Relaxed point defects in In4Ga2O9 (C2/c)

Each is one defect in a periodic cell, named by the atoms that it adds and removes. Nearby atoms may have rearranged, and its site needn't be the most stable one. Unless it was free, the lattice is the bulk crystal's, which may come from another functional.

One O vacancy (Ga12In24O53, charge +2), loosely relaxed in r2SCAN:
89
Lattice="5.0612 -8.7652 0.0008 5.0612 8.7652 0.0008 -3.3719 0 12.2764" pbc="T T T"
In 2.541 -1.474 0.01
In 5.925 4.404 0.004
In 0.853 1.49 0.069
In 4.213 7.271 0.056
O 4.196 3.376 0.944
O 4.244 -2.459 0.974
O 7.574 -2.452 1.036
O 2.531 0.5 1.045
O 9.269 0.507 0.992
O 7.623 3.403 1.033
O 5.896 -5.347 1.077
O 5.919 6.319 1.069
O 6.047 -1.249 2.848
O 4.322 1.237 2.895
O 7.345 1.475 2.851
Ga 0.846 -2.445 3.05
Ga 2.559 0.477 3.042
In 4.213 3.372 3.043
O 4.213 7.163 3.029
In 4.185 -8.267 3.084
Ga 2.52 -5.388 3.056
Ga 5.909 -5.354 3.059
O 4.202 -4.538 3.111
In 4.254 -2.426 3.055
Ga 7.577 -2.411 3.054
O 2.421 -1.398 3.076
O 0.978 1.518 3.07
O 6.028 4.433 3.068
O 2.414 4.47 3.061
Ga 5.911 0.487 3.458
O 2.595 0.515 5.041
O 2.468 6.377 5.042
O 2.519 -5.453 5.064
O 0.827 -2.427 5.052
O 4.277 -2.399 5.139
O 0.862 3.415 5.055
O 4.203 3.368 5.134
O -0.888 0.51 5.16
O 5.915 0.482 5.274
In 4.236 -4.41 6.065
In 2.52 -1.43 6.064
In 0.863 1.465 6.064
In 2.517 4.42 6.102
In 5.894 4.379 6.078
In 4.219 7.282 6.102
In 4.196 1.457 6.25
In 2.549 -7.267 6.345
In 5.894 -1.492 6.293
O 2.538 -3.411 7.055
O 2.495 2.443 7.15
O 4.301 -6.304 7.2
O 5.917 -3.436 7.229
O 0.863 -0.465 7.179
O 4.162 -0.491 7.244
O 7.624 -0.535 7.181
O 5.861 2.481 7.216
O 4.196 5.377 7.186
O 2.534 -7.159 9.04
In 2.533 -3.419 9.138
Ga 0.865 -0.476 9.146
O 0.711 -4.436 9.211
O 4.35 -4.444 9.228
O 5.748 -1.515 9.228
Ga 4.192 -0.475 9.227
In 2.523 2.437 9.235
Ga -0.846 2.456 9.173
Ga 5.914 2.46 9.191
Ga 0.845 5.362 9.234
Ga 4.221 5.369 9.197
O -0.669 -1.515 9.302
O 2.52 -1.322 9.31
O 4.345 1.398 9.264
O 2.537 4.521 9.281
In 2.542 8.272 9.263
O 0.706 1.381 9.355
O 0.93 -6.317 11.17
O 2.533 -3.472 11.241
O -0.842 -3.412 11.228
O -0.951 2.46 11.172
O 0.849 5.368 11.236
O -2.535 -0.476 11.328
O 4.158 -0.436 11.328
O 0.94 -0.45 11.36
O 2.544 2.32 11.39
In 0.686 1.504 12.115
In 2.553 -1.578 12.179
In 4.359 1.535 12.178
In 0.841 -4.403 12.25
In 4.21 -4.384 12.262

One Ga vacancy (Ga11In24O54, charge -3), relaxed in r2SCAN:
89
Lattice="5.0612 -8.7652 0.0008 5.0612 8.7652 0.0008 -3.3719 0 12.2764" pbc="T T T"
In 2.516 -1.44 0.091
In 4.207 1.412 0.061
In 0.886 1.493 0.103
O 2.542 0.491 0.874
O 5.884 -5.277 1.025
O 4.257 -2.417 0.959
O 7.584 -2.439 1.041
O 5.987 0.469 1.018
O 9.278 0.451 0.967
O 4.187 3.42 0.952
O 7.595 3.404 1.043
O 5.854 6.27 1.02
O 0.918 1.665 3.041
In 4.385 -8.299 3.079
Ga 2.534 -5.363 3.066
Ga 5.838 -5.316 3.072
O 4.174 -4.433 3.074
Ga 0.841 -2.524 3.066
Ga 7.598 -2.438 3.068
In 4.163 -2.293 3.069
O 2.325 -1.521 3.065
O 6.063 -1.371 3.082
Ga 5.987 0.523 3.066
O 4.367 1.285 3.066
O 7.583 1.519 3.071
In 4.124 3.264 3.059
O 5.97 4.357 3.069
O 2.383 4.462 3.074
O 4.226 7.125 3.053
O 2.532 -5.36 5.092
O 0.786 -2.491 5.111
O 5.984 0.48 5.12
O 0.826 3.473 5.112
O 2.543 6.335 5.097
O 4.253 -2.417 5.183
O -0.838 0.45 5.187
O 4.186 3.422 5.169
O 2.526 0.495 5.265
In 4.229 -4.387 6.141
In 2.497 -1.419 6.053
In 4.223 1.415 6.055
In 0.869 1.467 6.078
In 2.512 4.416 6.146
In 5.884 4.361 6.127
In 2.541 -7.281 6.158
In -0.824 -1.497 6.181
In 5.922 -1.449 6.157
O 2.515 -3.397 7.1
O 4.232 -6.324 7.195
O 5.922 -3.392 7.223
O 0.818 -0.521 7.234
O 4.27 -0.484 7.22
O 7.609 -0.495 7.162
O 5.887 2.436 7.201
O 2.524 2.489 7.152
O 4.202 5.341 7.242
O 4.334 -4.437 9.148
O 2.526 -7.147 9.153
O 0.712 -4.452 9.222
In 2.524 -3.385 9.175
O -0.716 -1.54 9.22
O 5.788 -1.534 9.209
O 2.55 -1.297 9.19
Ga 0.847 -0.488 9.209
Ga 4.236 -0.477 9.177
O 0.698 1.389 9.206
O 4.343 1.402 9.246
Ga -0.85 2.45 9.211
In 2.514 2.434 9.209
Ga 5.903 2.439 9.209
Ga 0.84 5.365 9.204
Ga 4.21 5.362 9.236
In 2.539 8.283 9.236
O 2.526 4.536 9.265
O 0.871 -6.33 11.216
O -0.842 -3.4 11.231
O 2.532 -3.391 11.249
O 0.887 -0.5 11.181
O 4.238 -0.497 11.179
O -0.866 2.485 11.175
O 0.815 5.347 11.187
O -2.562 -0.51 11.287
O 2.527 2.423 11.293
In 2.558 -1.427 12.238
In 0.828 -4.385 12.273
In 4.205 -4.378 12.253
In 5.887 -1.498 12.263
In 4.252 1.452 12.261
In 2.53 4.387 12.267

One Ga vacancy (Ga11In24O54, charge -2, atomic moments summing to 0.9 μB), loosely relaxed in r2SCAN:
89
Lattice="5.0612 -8.7652 0.0008 5.0612 8.7652 0.0008 -3.3719 0 12.2764" pbc="T T T"
In 2.521 -1.455 0.046
In 4.215 1.425 0.009
In 0.872 1.497 0.071
O 2.55 0.492 0.874
O 5.885 -5.294 1.031
O 4.242 -2.413 0.961
O 7.587 -2.436 1.046
O 5.961 0.484 1.027
O 9.286 0.46 0.968
O 4.193 3.404 0.958
O 7.595 3.407 1.046
O 5.873 6.281 1.025
O 0.956 1.648 3.041
In 4.385 -8.292 3.077
Ga 2.534 -5.363 3.065
Ga 5.846 -5.32 3.072
O 4.179 -4.438 3.071
Ga 0.838 -2.519 3.065
Ga 7.598 -2.439 3.067
In 4.155 -2.298 3.068
O 2.316 -1.475 3.065
O 6.056 -1.375 3.078
Ga 5.979 0.514 3.066
O 4.32 1.25 3.073
O 7.572 1.516 3.068
In 4.128 3.263 3.062
O 5.97 4.361 3.07
O 2.387 4.459 3.073
O 4.226 7.13 3.053
O 2.533 -5.36 5.087
O 0.806 -2.482 5.104
O 5.961 0.491 5.11
O 0.825 3.456 5.105
O 2.54 6.334 5.09
O 4.238 -2.414 5.177
O -0.831 0.459 5.181
O 4.192 3.405 5.167
O 2.535 0.494 5.272
In 2.538 -7.279 6.149
In 4.228 -4.389 6.138
In 5.918 -1.451 6.147
In 2.504 -1.434 6.094
In 4.235 1.425 6.11
In 0.856 1.472 6.106
In 2.511 4.414 6.137
In 5.89 4.363 6.124
In -0.825 -1.495 6.165
O 2.518 -3.405 7.112
O 7.602 -0.491 7.146
O 2.523 2.479 7.148
O 4.228 -6.323 7.197
O 5.916 -3.395 7.215
O 0.826 -0.51 7.226
O 4.258 -0.489 7.223
O 5.896 2.438 7.205
O 4.207 5.343 7.225
O 2.528 -7.149 9.167
O 0.712 -4.451 9.22
O 4.338 -4.441 9.167
In 2.525 -3.393 9.189
O -0.716 -1.536 9.209
O 5.785 -1.533 9.214
O 2.544 -1.301 9.198
Ga 0.847 -0.486 9.205
Ga 4.232 -0.479 9.193
O 0.705 1.391 9.209
O 4.346 1.399 9.235
Ga -0.849 2.447 9.207
In 2.523 2.439 9.209
Ga 5.905 2.441 9.213
O 2.526 4.54 9.249
Ga 0.841 5.365 9.204
Ga 4.212 5.361 9.223
In 2.535 8.284 9.224
O 0.865 -6.327 11.216
O -0.842 -3.403 11.222
O 0.876 -0.497 11.183
O 4.231 -0.491 11.195
O -0.861 2.473 11.182
O 0.824 5.349 11.198
O 2.533 -3.394 11.264
O -2.549 -0.501 11.285
O 2.537 2.43 11.289
In 0.827 -4.387 12.276
In 4.208 -4.377 12.265
In 2.555 -1.428 12.253
In 4.249 1.457 12.271
In 2.535 4.39 12.271
In 0.83 7.271 12.27

One In vacancy (Ga12In23O54, charge -3), relaxed in r2SCAN:
89
Lattice="5.0612 -8.7652 0.0008 5.0612 8.7652 0.0008 -3.3719 0 12.2764" pbc="T T T"
In 0.827 1.462 0.123
In 7.619 1.452 0.169
In 4.218 7.33 0.157
O 9.291 0.496 0.946
O 5.897 -5.314 1.033
O 7.557 -2.45 1.031
O 4.215 -2.438 0.966
O 2.57 0.45 1.029
O 5.862 0.463 1.034
O 4.225 3.407 0.965
O 7.597 3.464 1.046
O 5.964 6.317 1.04
O 6.029 -1.39 3.046
O 7.356 1.596 3.047
Ga 2.536 -5.388 3.08
Ga 5.907 -5.387 3.058
O 4.221 -4.526 3.068
Ga 0.829 -2.417 3.069
In 4.223 -2.437 3.07
Ga 7.615 -2.418 3.068
O 2.417 -1.392 3.086
Ga 2.51 0.497 3.058
Ga 5.934 0.498 3.078
O 4.222 1.303 3.069
O 1.093 1.599 3.086
In 4.222 3.405 3.068
O 2.402 4.46 3.058
O 6.043 4.461 3.079
O 4.222 7.019 3.084
O 2.542 -5.316 5.104
O 0.89 -2.452 5.109
O 5.871 0.45 5.107
O 2.578 0.462 5.102
O 0.842 3.463 5.09
O 2.47 6.314 5.098
O 4.225 -2.438 5.173
O -0.851 0.499 5.189
O 4.215 3.407 5.171
In 0.82 1.451 5.97
In 7.611 1.461 6.016
In 4.22 7.328 5.966
In 2.509 4.411 6.149
In 0.845 -4.384 6.155
In 4.238 -4.411 6.152
In 5.896 -1.465 6.192
In 2.519 -1.43 6.16
In 4.236 1.431 6.173
O 2.546 -3.406 7.143
O 7.578 -0.501 7.134
O 2.498 2.427 7.117
O 4.234 -6.299 7.22
O 5.895 -3.42 7.243
O 0.856 -0.482 7.199
O 4.209 -0.498 7.233
O 5.933 2.426 7.185
O 4.205 5.393 7.176
O 0.709 -4.447 9.142
O 4.349 1.396 9.144
O 2.529 -7.144 9.207
In 2.529 -3.402 9.208
O -0.714 -1.526 9.232
O 5.772 -1.526 9.183
O 2.53 -1.309 9.204
Ga 0.842 -0.48 9.159
Ga -0.851 2.441 9.193
In 2.528 2.429 9.207
Ga 5.909 2.441 9.22
O 2.53 4.532 9.208
Ga 0.845 5.373 9.245
Ga 4.216 5.374 9.168
In 2.53 8.292 9.206
O 4.35 -4.447 9.273
Ga 4.217 -0.478 9.254
O 0.707 1.394 9.27
O 0.829 -6.299 11.195
O -0.831 -3.418 11.171
O 0.857 -0.5 11.181
O 4.206 -0.482 11.213
O -0.87 2.427 11.229
O 0.86 5.393 11.236
O 2.52 -3.404 11.272
O -2.512 -0.5 11.278
O 2.564 2.428 11.296
In -0.83 -1.465 12.224
In 0.83 1.431 12.238
In 0.828 -4.409 12.262
In 4.222 -4.383 12.26
In 2.547 -1.431 12.259
In 2.557 4.411 12.264

One In vacancy (Ga12In23O54, charge -2, atomic moments summing to 0.9 μB), relaxed in r2SCAN:
89
Lattice="5.0612 -8.7652 0.0008 5.0612 8.7652 0.0008 -3.3719 0 12.2764" pbc="T T T"
In 0.85 1.477 0.077
In 7.602 1.463 0.144
In 4.218 7.304 0.14
O 5.902 -5.33 1.038
O 4.215 -2.437 0.967
O 7.564 -2.449 1.036
O 2.556 0.464 1.033
O 5.873 0.471 1.042
O 9.3 0.502 0.954
O 4.225 3.409 0.966
O 7.597 3.452 1.05
O 5.955 6.319 1.042
O 6.03 -1.391 3.048
O 7.398 1.57 3.038
Ga 2.541 -5.392 3.079
Ga 5.902 -5.389 3.056
O 4.221 -4.526 3.067
Ga 0.827 -2.414 3.066
In 4.223 -2.437 3.069
Ga 7.617 -2.415 3.07
O 2.416 -1.393 3.083
Ga 2.505 0.491 3.053
Ga 5.939 0.494 3.081
O 4.22 1.299 3.067
O 1.043 1.569 3.09
In 4.224 3.406 3.068
O 2.4 4.457 3.059
O 6.047 4.46 3.075
O 4.221 7.06 3.072
O 2.539 -5.329 5.098
O 0.88 -2.449 5.1
O 2.561 0.472 5.092
O 5.88 0.461 5.102
O 0.844 3.446 5.084
O 2.482 6.316 5.094
O 4.225 -2.437 5.17
O -0.855 0.498 5.195
O 4.216 3.408 5.17
In 0.831 1.459 6.007
In 4.221 7.305 5.991
In 0.844 -4.382 6.149
In 4.235 -4.409 6.143
In 2.517 -1.431 6.144
In 7.592 1.473 6.05
In 2.511 4.41 6.147
In 5.898 -1.464 6.182
In 4.233 1.434 6.162
O 2.54 -3.404 7.138
O 7.59 -0.495 7.127
O 2.503 2.428 7.118
O 4.229 -6.313 7.208
O 5.896 -3.42 7.232
O 0.843 -0.482 7.193
O 4.205 -0.492 7.222
O 5.926 2.43 7.19
O 4.21 5.389 7.183
O 2.53 -7.145 9.209
O 0.711 -4.452 9.165
In 2.53 -3.4 9.207
O -0.715 -1.524 9.238
O 5.772 -1.525 9.18
O 2.532 -1.299 9.211
Ga 0.84 -0.476 9.169
Ga 4.221 -0.474 9.247
O 4.348 1.396 9.16
Ga -0.848 2.441 9.192
In 2.529 2.435 9.207
Ga 5.908 2.439 9.219
O 2.53 4.536 9.208
Ga 0.844 5.371 9.238
Ga 4.217 5.371 9.175
In 2.528 8.29 9.205
O 4.348 -4.449 9.253
O 0.709 1.395 9.255
O 0.832 -6.32 11.209
O -0.832 -3.417 11.182
O 0.857 -0.493 11.193
O 4.228 -0.475 11.229
O -0.86 2.432 11.221
O 0.855 5.389 11.23
O 2.525 -3.404 11.278
O -2.531 -0.492 11.288
O 2.56 2.429 11.295
In -0.832 -1.463 12.233
In 0.832 1.435 12.249
In 0.83 -4.408 12.27
In 2.548 -1.431 12.273
In -0.837 4.383 12.264
In 2.555 4.411 12.265

One interstitial O atom (Ga12In24O55, charge -2), relaxed in r2SCAN:
91
Lattice="5.0612 -8.7652 0.0008 5.0612 8.7652 0.0008 -3.3719 0 12.2764" pbc="T T T"
In 4.199 1.443 0.008
In 2.529 4.359 0.033
In 4.197 7.269 0.032
In 0.872 1.495 0.081
O 4.343 3.475 0.888
O 5.777 -5.294 0.98
O 7.582 -2.454 1.049
O 4.236 -2.44 0.96
O 2.537 0.358 0.982
O 5.906 0.482 1.026
O 9.264 0.479 0.99
O 7.592 3.426 1.02
O 5.924 6.31 1.038
O 2.476 2.414 2.329
Ga 6.02 -5.471 3.015
Ga 2.56 -5.327 3.04
Ga 0.886 -2.438 3.048
Ga 2.498 0.642 3.007
O 7.436 1.567 3.023
In 4.156 3.359 3.007
O 4.235 7.108 3.006
In 4.062 -8.374 3.122
O 4.262 -4.55 3.089
In 4.226 -2.441 3.053
Ga 7.597 -2.39 3.107
O 2.418 -1.353 3.083
O 6.052 -1.381 3.056
Ga 5.955 0.46 3.105
O 6.034 4.446 3.105
O 4.346 1.186 3.239
O 2.367 4.622 3.3
O 0.694 1.358 3.393
O 2.549 -5.372 5.079
O 0.835 -2.414 5.079
O 2.551 0.492 5.08
O 0.845 3.411 5.079
O 4.245 3.413 5.124
O 4.245 -2.43 5.15
O -0.965 0.413 5.247
O 6 0.462 5.156
O 2.562 6.441 5.156
In 0.826 1.447 5.975
In 4.246 1.435 6.048
In 2.519 4.419 5.996
In 4.248 -4.412 6.095
In 2.524 -1.421 6.086
In 5.917 4.385 6.059
In 2.517 -7.275 6.241
In -0.827 -1.482 6.248
In 5.917 -1.453 6.206
O 2.533 -3.404 7.096
O 2.53 2.444 7.066
O 4.245 -6.318 7.189
O 5.924 -3.425 7.193
O 0.869 -0.468 7.197
O 4.206 -0.478 7.181
O 7.577 -0.489 7.231
O 5.888 2.469 7.203
O 4.226 5.323 7.195
In 2.529 2.433 9.131
O 2.539 -7.129 9.166
O 4.351 -4.456 9.192
O 0.721 -4.447 9.242
In 2.54 -3.402 9.178
O -0.709 -1.531 9.17
O 5.757 -1.533 9.165
O 2.537 -1.306 9.186
Ga 0.852 -0.472 9.188
Ga 4.215 -0.479 9.186
O 0.705 1.397 9.223
O 4.35 1.384 9.183
Ga -0.836 2.446 9.185
Ga 5.9 2.441 9.2
O 2.534 4.536 9.249
Ga 0.845 5.364 9.185
Ga 4.22 5.358 9.158
In 2.519 8.291 9.27
O 0.843 -6.365 11.182
O -0.833 -3.386 11.174
O 0.859 -0.49 11.175
O 4.229 -0.492 11.195
O -0.854 2.433 11.23
O 2.552 2.405 11.224
O 0.825 5.392 11.179
O 2.557 -3.391 11.255
O -2.555 -0.486 11.308
In 0.816 -4.402 12.203
In 2.553 -1.434 12.249
In 2.563 4.414 12.177
In -0.83 -1.486 12.258
In 4.22 1.461 12.259

One interstitial O atom (Ga12In24O55, charge -1, atomic moments summing to 0.9 μB), loosely relaxed in r2SCAN:
91
Lattice="5.0612 -8.7652 0.0008 5.0612 8.7652 0.0008 -3.3719 0 12.2764" pbc="T T T"
In 7.574 -4.387 0.005
In 4.196 1.415 0.003
In 4.2 7.271 0.006
In 0.866 1.493 0.054
O 5.78 -5.288 0.999
O 4.233 -2.438 0.96
O 7.592 -2.432 1.039
O 2.54 0.343 1.001
O 5.923 0.478 1.025
O 9.272 0.484 0.977
O 4.246 3.424 0.953
O 7.581 3.42 1.038
O 5.91 6.307 1.05
O 2.378 2.339 2.394
Ga 5.964 -5.363 3.037
Ga 2.536 -5.334 3.043
In 4.236 -2.436 3.048
Ga 2.564 0.53 3.039
O 7.455 1.561 3.04
O 4.239 7.129 3.035
In 4.099 -8.351 3.08
O 4.233 -4.536 3.097
Ga 0.87 -2.452 3.053
Ga 7.609 -2.384 3.095
O 2.418 -1.387 3.093
O 6.057 -1.382 3.065
Ga 5.968 0.461 3.099
In 4.151 3.356 3.054
O 6.009 4.434 3.087
O 4.352 1.208 3.166
O 2.388 4.609 3.198
O 0.769 1.405 3.299
O 2.539 -5.364 5.073
O 0.843 -2.427 5.074
O 4.247 -2.425 5.144
O 2.558 0.494 5.069
O 5.985 0.472 5.137
O 0.861 3.419 5.067
O 4.227 3.406 5.146
O 2.562 6.409 5.138
O -0.892 0.458 5.189
In 4.245 -4.406 6.092
In 2.53 -1.427 6.097
In 4.252 1.434 6.097
In 0.85 1.464 6.05
In 2.523 4.422 6.07
In 5.914 4.384 6.088
In 2.529 -7.27 6.199
In -0.816 -1.477 6.2
In 5.925 -1.451 6.181
O 2.539 -3.405 7.095
O 2.528 2.437 7.09
O 4.241 -6.314 7.186
O 5.911 -3.419 7.19
O 0.865 -0.468 7.188
O 4.219 -0.479 7.181
O 7.605 -0.476 7.187
O 5.9 2.461 7.203
O 4.233 5.341 7.195
O 2.537 -7.132 9.18
O 4.351 -4.456 9.21
O 0.72 -4.444 9.23
In 2.539 -3.398 9.177
O -0.707 -1.527 9.184
O 5.768 -1.536 9.174
O 2.539 -1.302 9.173
Ga 0.854 -0.473 9.187
Ga 4.22 -0.477 9.186
O 0.706 1.399 9.216
O 4.342 1.394 9.182
Ga -0.84 2.445 9.189
In 2.525 2.441 9.167
Ga 5.901 2.445 9.198
O 2.534 4.54 9.206
Ga 0.847 5.361 9.186
Ga 4.22 5.364 9.171
In 2.526 8.291 9.244
O 0.836 -6.355 11.188
O -0.855 -3.405 11.185
O 0.863 -0.492 11.175
O 4.231 -0.486 11.186
O -0.858 2.427 11.236
O 0.839 5.36 11.196
O 2.546 -3.388 11.254
O -2.551 -0.489 11.296
O 2.524 2.43 11.26
In 0.807 -4.4 12.208
In -0.836 -1.495 12.243
In 2.556 -1.433 12.248
In 2.534 4.399 12.249
In 4.216 1.462 12.252

One interstitial Ga atom (Ga13In24O54, charge +3), loosely relaxed in r2SCAN:
91
Lattice="5.0612 -8.7652 0.0008 5.0612 8.7652 0.0008 -3.3719 0 12.2764" pbc="T T T"
In 2.525 -1.457 0.038
In 4.259 7.292 0.023
In 4.226 1.424 0.084
In 7.632 1.449 0.064
In 0.876 1.482 0.062
In 5.944 4.398 0.069
O 7.541 -2.528 0.669
O 4.142 3.467 0.937
O 5.963 -5.115 0.952
O 5.932 0.38 1.013
O 9.327 0.456 1.037
O 4.497 -2.579 1.059
O 2.551 0.458 1.087
O 7.643 3.434 1.051
O 5.931 6.325 1.098
Ga 6.196 -3.35 1.564
O 0.988 1.588 2.933
Ga 2.538 -5.385 3.033
O 6.123 -1.578 2.983
Ga 5.931 0.415 3.025
O 4.263 1.315 3.01
O 7.474 1.494 3.013
In 4.158 3.433 3.002
O 2.204 4.65 3.033
O 4.144 7.095 2.988
In 4.243 -8.305 3.113
O 4.254 -4.532 3.136
Ga 0.813 -2.461 3.083
O 2.37 -1.378 3.064
Ga 2.552 0.511 3.07
O 6.02 4.424 3.075
In 4.124 -2.415 3.178
Ga 5.866 -5.417 3.374
Ga 7.666 -2.36 3.654
O 2.545 -5.391 5.029
O 5.91 0.371 5.025
O 2.509 0.513 5.027
O 0.794 -2.411 5.055
O 4.103 3.453 5.076
O 4.256 -2.418 5.216
O -0.796 0.451 5.187
O 0.896 3.381 5.216
O 2.547 6.311 5.436
In 5.891 4.36 6
In 4.205 -4.426 6.122
In 2.506 -1.426 6.055
In 4.234 1.434 6.051
In 7.569 1.464 6.107
In 0.852 1.437 6.254
In -0.775 -1.472 6.38
In 5.861 -1.444 6.39
In 2.551 4.353 6.426
O 2.502 -3.413 7.054
O 5.884 2.444 7.114
O 4.195 -6.31 7.201
O 5.818 -3.479 7.247
O 0.94 -0.509 7.235
O 4.131 -0.449 7.194
O 7.605 -0.419 7.174
O 2.574 2.355 7.161
O 4.345 5.299 7.234
O 5.79 -1.521 9.036
In 2.504 -3.411 9.082
O -0.717 -1.533 9.09
O 0.724 1.386 9.143
Ga 5.906 2.418 9.138
O 2.567 4.508 9.057
O 2.517 -7.134 9.174
Ga 0.838 -0.476 9.21
Ga 4.249 -0.444 9.164
O 4.363 1.412 9.189
Ga -0.851 2.398 9.162
Ga 0.883 5.365 9.183
Ga 4.238 5.352 9.212
O 0.703 -4.501 9.346
In 2.548 2.413 9.262
In 2.533 8.308 9.267
O 4.358 -4.472 9.391
O 2.552 -1.279 9.38
O 2.473 -3.403 11.145
O 1.03 5.417 11.132
O 0.886 -6.43 11.241
O -0.866 -3.341 11.22
O 0.752 -0.485 11.209
O 4.385 -0.417 11.155
O -0.83 2.288 11.194
O -2.499 -0.49 11.322
O 2.539 2.43 11.346
In -0.713 4.323 11.748
In 2.597 -1.328 11.824
In 0.788 -4.465 11.999

One interstitial In atom (Ga12In25O54, charge +3), loosely relaxed in r2SCAN:
91
Lattice="5.0612 -8.7652 0.0008 5.0612 8.7652 0.0008 -3.3719 0 12.2764" pbc="T T T"
In 2.532 -1.46 0.027
In 4.246 7.287 0.021
In 4.217 1.423 0.137
In 7.63 1.44 0.097
In 5.932 4.403 0.086
O 7.551 -2.514 0.626
O 5.96 -5.266 0.674
O 4.146 3.473 0.949
O 5.943 0.367 1.021
O 9.339 0.453 1.03
O 7.678 3.453 1.036
O 4.218 -2.446 1.062
O 2.52 0.457 1.097
O 5.922 6.329 1.107
In 6.007 -3.434 1.57
Ga 2.602 -5.361 2.997
O 4.401 -4.484 3.034
O 6.088 -1.573 3.028
Ga 5.941 0.419 3.032
O 4.263 1.304 2.96
O 7.49 1.509 2.997
O 0.977 1.64 2.973
In 4.198 3.418 3.023
O 4.103 7.093 2.988
In 4.255 -8.299 3.108
Ga 0.769 -2.461 3.071
Ga 2.525 0.556 3.077
O 6.055 4.426 3.064
O 2.264 4.553 3.11
In 4.036 -2.333 3.192
O 2.275 -1.319 3.19
Ga 5.917 -5.432 3.582
Ga 7.644 -2.397 3.653
O 2.621 -5.349 4.975
O 0.74 -2.429 5.048
O 5.909 0.401 5.02
O 2.507 0.578 5.048
O 4.126 3.443 5.098
O 4.227 -2.424 5.209
O -0.781 0.468 5.188
O 0.873 3.396 5.365
O 2.526 6.303 5.435
In 2.479 -1.405 5.999
In 5.9 4.365 5.973
In 4.234 1.448 6.102
In 7.58 1.478 6.055
In 4.176 -4.391 6.196
In -0.795 -1.47 6.369
In 5.851 -1.432 6.372
In 0.839 1.436 6.369
In 2.557 4.371 6.485
O 2.466 -3.39 7.061
O 5.931 2.469 7.099
O 4.132 -6.292 7.223
O 0.934 -0.545 7.226
O 4.117 -0.471 7.174
O 7.594 -0.399 7.159
O 2.589 2.374 7.184
O 4.357 5.304 7.241
O 5.787 -3.439 7.268
O 5.789 -1.506 9.041
O 0.729 1.395 9.009
O 2.543 4.511 9.003
In 2.473 -3.377 9.091
O -0.725 -1.521 9.075
Ga 4.25 -0.436 9.148
O 4.35 1.412 9.07
Ga 5.902 2.401 9.109
O 2.515 -7.137 9.232
Ga 0.829 -0.466 9.206
Ga -0.857 2.4 9.17
Ga 0.863 5.38 9.191
Ga 4.214 5.363 9.193
In 2.548 2.417 9.29
In 2.528 8.313 9.251
O 0.691 -4.505 9.366
O 4.311 -4.446 9.398
O 2.551 -1.258 9.377
O 4.384 -0.38 11.128
O -0.747 2.262 11.144
O 1.033 5.4 11.116
O 0.803 -6.497 11.165
O -0.928 -3.35 11.17
O 2.393 -3.33 11.17
O 0.751 -0.435 11.179
O -2.502 -0.517 11.307
O 2.542 2.426 11.356
In -0.715 4.308 11.728
In 0.727 -4.515 11.832
In 2.6 -1.281 11.796
In -2.5 1.46 12.252

O in place of one Ga atom (Ga11In24O55, charge +1), loosely relaxed in r2SCAN:
90
Lattice="5.0612 -8.7652 0.0008 5.0612 8.7652 0.0008 -3.3719 0 12.2764" pbc="T T T"
In 4.181 -4.406 0.007
In 5.916 -1.431 0.007
In 7.597 1.468 0.004
In 2.53 4.383 0.021
In 2.501 -1.459 0.116
O 4.237 -2.437 0.987
O 9.322 0.492 1.024
O 2.533 0.555 0.991
O 4.205 3.39 0.976
O 5.83 6.283 1.04
O 7.582 -2.427 1.063
O 5.891 0.509 1.063
O 7.591 3.406 1.064
O 5.887 -5.428 1.15
O 2.328 -1.458 2.823
Ga 5.935 0.499 3.039
In 4.169 -8.359 3.075
Ga 2.531 -5.34 3.066
Ga 5.884 -5.181 3.067
O 4.187 -4.44 3.083
Ga 0.822 -2.474 3.099
Ga 7.576 -2.426 3.087
In 4.174 -2.316 3.082
O 6.038 -1.369 3.06
O 2.23 0.712 3.096
O 1.15 1.407 3.073
O 7.5 1.543 3.057
In 4.217 3.386 3.062
O 6.02 4.433 3.078
O 2.429 4.483 3.057
O 4.205 7.113 3.095
O 4.349 1.358 3.388
O 0.836 3.337 4.988
O 2.538 -5.359 5.075
O 0.861 -2.425 5.086
O -0.793 0.496 5.127
O 2.465 0.457 5.123
O 5.991 0.458 5.094
O 2.517 6.329 5.092
O 4.214 -2.411 5.163
O 4.203 3.471 5.164
In 4.243 1.441 5.984
In 4.221 -4.403 6.1
In -0.82 -1.498 6.148
In 2.528 -7.266 6.154
In 0.843 -4.379 6.152
In 2.514 -1.453 6.185
In 5.908 -1.463 6.167
In 0.836 1.452 6.212
In 2.526 4.413 6.16
O 2.531 -3.419 7.135
O 7.619 -0.478 7.121
O 2.536 2.435 7.094
O 4.226 -6.316 7.187
O 5.891 -3.442 7.17
O 0.836 -0.496 7.224
O 4.216 -0.444 7.174
O 5.889 2.432 7.178
O 4.224 5.368 7.219
O 2.526 -7.153 9.194
O 0.702 -4.458 9.229
O 4.332 -4.447 9.186
In 2.518 -3.41 9.228
O -0.715 -1.525 9.209
O 5.768 -1.536 9.165
O 2.539 -1.307 9.218
Ga 0.841 -0.483 9.243
Ga 4.221 -0.47 9.182
O 0.709 1.397 9.212
O 4.349 1.393 9.235
In 2.541 2.44 9.186
Ga 5.898 2.439 9.171
Ga -0.85 2.45 9.194
O 2.523 4.539 9.188
Ga 0.831 5.352 9.198
Ga 4.212 5.371 9.237
In 2.534 8.274 9.213
O 0.851 -6.329 11.225
O -0.853 -3.392 11.234
O 0.842 -0.495 11.231
O 4.229 -0.478 11.229
O -0.862 2.472 11.199
O 0.821 5.348 11.194
O 2.526 -3.44 11.324
O -2.539 -0.506 11.298
O 2.542 2.437 11.278
In 2.542 -7.279 12.205
In 0.835 1.449 12.226
In 5.877 -1.5 12.256
In 2.535 4.397 12.256
